Relaxed surfaces of Fe3Ga2 (I4/mmm)

Miller indices refer to the conventional cell with roughly a = 3.0 Å, c = 13.8 Å. A slab's termination, or an adsorbate's site, needn't be the most stable one. Unless it was free, the lattice is the bulk crystal's, which may come from another functional.

A (110) slab (15 Fe and 10 Ga atoms, net moment 38.8 μB), relaxed in r2SCAN:
25
Lattice="4.3449 0 0 -2.1724 6.7093 0 0 0 22.8298" pbc="T T F"
Ga 2.172 1.425 6.735
Ga 0 5.284 6.735
Fe 0 2.679 7.133
Fe 2.172 4.031 7.133
Fe 0 0 7.252
Fe 2.172 0 9.051
Fe 2.172 2.693 9.196
Fe 0 4.017 9.196
Ga 0 1.421 9.307
Ga 2.172 5.289 9.307
Fe 0 0 11.415
Ga 2.172 1.373 11.415
Fe 0 2.734 11.415
Fe 2.172 3.975 11.415
Ga 0 5.336 11.415
Ga 0 1.421 13.523
Ga 2.172 5.289 13.523
Fe 2.172 2.693 13.634
Fe 0 4.017 13.634
Fe 2.172 0 13.779
Fe 0 0 15.577
Fe 0 2.679 15.696
Fe 2.172 4.031 15.696
Ga 2.172 1.425 16.095
Ga 0 5.284 16.095

A (103) slab (15 Fe and 10 Ga atoms, net moment 38.4 μB), relaxed in r2SCAN:
25
Lattice="3.0723 0 0 -1.5361 8.1396 0 0 0 26.2569" pbc="T T F"
Fe 0 1.613 7.401
Ga 0 7.796 7.554
Ga 0 4.078 8.036
Fe 1.536 5.98 8.292
Fe 1.536 2.349 9.067
Fe 0 0.454 9.632
Ga 0 6.682 10.178
Fe 1.536 4.666 10.428
Ga 0 2.663 11.042
Fe 1.536 0.702 11.632
Fe 1.536 6.912 12.165
Ga 0 4.934 12.599
Fe 1.536 2.921 13.128
Ga 0 0.909 13.658
Fe 0 7.07 14.092
Fe 1.536 5.141 14.625
Ga 0 3.18 15.214
Fe 1.536 1.176 15.829
Ga 1.536 7.3 16.079
Fe 0 5.389 16.625
Fe 1.536 3.493 17.19
Fe 0 8.002 17.965
Ga 0 1.764 18.221
Ga 1.536 6.186 18.703
Fe 0 4.23 18.856

A (105) slab (18 Fe and 12 Ga atoms, net moment 46.3 μB), relaxed in r2SCAN:
30
Lattice="3.0723 0 0 -1.5361 10.1985 0 0 0 24.3106" pbc="T T F"
Ga 1.535 9.199 6.882
Ga -0.001 3.052 6.957
Fe 1.535 1.036 7.119
Fe 1.536 5.106 7.169
Fe 0 7.131 7.172
Fe 1.536 2.725 9.093
Fe 0 4.729 9.059
Fe -0.001 8.832 9.116
Ga -0.001 0.685 9.151
Ga 1.536 6.783 9.161
Fe 0 2.422 11.107
Ga 1.536 4.456 11.063
Fe 1.536 0.42 11.173
Fe 0 6.521 11.209
Ga 1.536 8.588 11.194
Fe 0 0.095 13.138
Ga 1.537 2.126 13.117
Fe 0 4.193 13.102
Ga 1.536 6.258 13.248
Fe 0 8.292 13.203
Ga 1.536 3.931 15.149
Fe 0.001 1.882 15.195
Fe 1.536 7.989 15.217
Ga 0.001 10.029 15.16
Fe 0 5.985 15.251
Fe 0 3.583 17.139
Fe 1.536 5.608 17.142
Fe 1.537 9.678 17.192
Ga 1.537 1.515 17.429
Ga 0.001 7.662 17.353

A (112) slab (36 Fe and 24 Ga atoms, net moment 92.4 μB), relaxed in r2SCAN:
60
Lattice="7.0523 0 0 0 8.6898 0 0 0 26.5408" pbc="T T F"
Fe 0.076 0 7.407
Ga 1.369 2.167 7.407
Ga 1.369 6.523 7.407
Fe 2.523 4.345 7.95
Fe 2.427 0 8.06
Ga 4.861 0 8.304
Ga 5.093 4.345 8.326
Fe 3.722 2.224 8.381
Fe 3.722 6.466 8.381
Fe 6.297 2.062 8.959
Fe 6.297 6.628 8.959
Ga 0.522 4.345 9.396
Ga 0.61 0 9.763
Fe 1.876 2.215 9.988
Fe 1.876 6.475 9.988
Fe 3.11 4.345 10.319
Fe 3.133 0 10.354
Ga 4.401 2.181 10.767
Ga 4.401 6.509 10.767
Fe 5.742 4.345 11.142
Fe 5.639 0 11.171
Ga 7.015 2.157 11.609
Ga 7.015 6.533 11.609
Fe 1.213 4.345 12.008
Fe 1.252 0 12.101
Fe 2.457 2.18 12.438
Fe 2.457 6.51 12.438
Ga 3.733 0 12.831
Ga 3.732 4.345 12.808
Fe 5.045 2.179 13.27
Fe 5.045 6.511 13.27
Ga 6.357 0 13.71
Ga 6.358 4.345 13.733
Fe 0.58 2.18 14.103
Fe 0.58 6.51 14.103
Fe 1.785 0 14.439
Fe 1.824 4.345 14.532
Ga 3.075 2.157 14.932
Ga 3.075 6.533 14.932
Fe 4.45 0 15.37
Fe 4.347 4.345 15.399
Ga 5.688 2.181 15.774
Ga 5.688 6.509 15.774
Fe 6.956 0 16.186
Fe 6.979 4.345 16.222
Fe 1.161 2.215 16.553
Fe 1.161 6.475 16.553
Ga 2.427 0 16.777
Ga 2.515 4.345 17.145
Fe 3.792 2.062 17.582
Fe 3.792 6.628 17.582
Ga 5.229 0 18.236
Fe 6.367 2.224 18.16
Ga 4.997 4.345 18.215
Fe 6.367 6.466 18.16
Fe 0.61 0 18.481
Fe 0.514 4.345 18.591
Fe 2.961 0 19.134
Ga 1.668 2.167 19.134
Ga 1.668 6.523 19.134
